Relaxed crystal structures

NaAu2 (Fd-3m), relaxed in PBE:
{"group": "Fd-3m", "origin": 2, "cell": {"a": 7.936}, "sites": [["Na", "8a", 0.125, 0.125, 0.125], ["Au", "16d", 0.5, 0.5, 0.5]]}

LuPt2 (Fd-3m), relaxed in PBE:
{"group": "Fd-3m", "origin": 2, "cell": {"a": 7.632}, "sites": [["Lu", "8a", 0.125, 0.125, 0.125], ["Pt", "16d", 0.5, 0.5, 0.5]]}

YbIr2 (Fd-3m), relaxed in PBE:
{"group": "Fd-3m", "origin": 2, "cell": {"a": 7.551}, "sites": [["Yb", "8a", 0.125, 0.125, 0.125], ["Ir", "16d", 0.5, 0.5, 0.5]]}

HfOs2 (Fd-3m), relaxed in PBE:
{"group": "Fd-3m", "origin": 2, "cell": {"a": 7.392}, "sites": [["Hf", "8a", 0.125, 0.125, 0.125], ["Os", "16d", 0.5, 0.5, 0.5]]}

HfRe2 (Fd-3m), relaxed in PBE:
{"group": "Fd-3m", "origin": 2, "cell": {"a": 7.469}, "sites": [["Hf", "8a", 0.125, 0.125, 0.125], ["Re", "16d", 0.5, 0.5, 0.5]]}

LuOs2 (Fd-3m), relaxed in PBE:
{"group": "Fd-3m", "origin": 2, "cell": {"a": 7.506}, "sites": [["Lu", "8a", 0.125, 0.125, 0.125], ["Os", "16d", 0.5, 0.5, 0.5]]}

HfIr2 (Fd-3m), relaxed in PBE:
{"group": "Fd-3m", "origin": 2, "cell": {"a": 7.4}, "sites": [["Hf", "8a", 0.125, 0.125, 0.125], ["Ir", "16d", 0.5, 0.5, 0.5]]}

TaOs2 (Fd-3m), relaxed in PBE:
{"group": "Fd-3m", "origin": 2, "cell": {"a": 7.279}, "sites": [["Ta", "8a", 0.125, 0.125, 0.125], ["Os", "16d", 0.5, 0.5, 0.5]]}
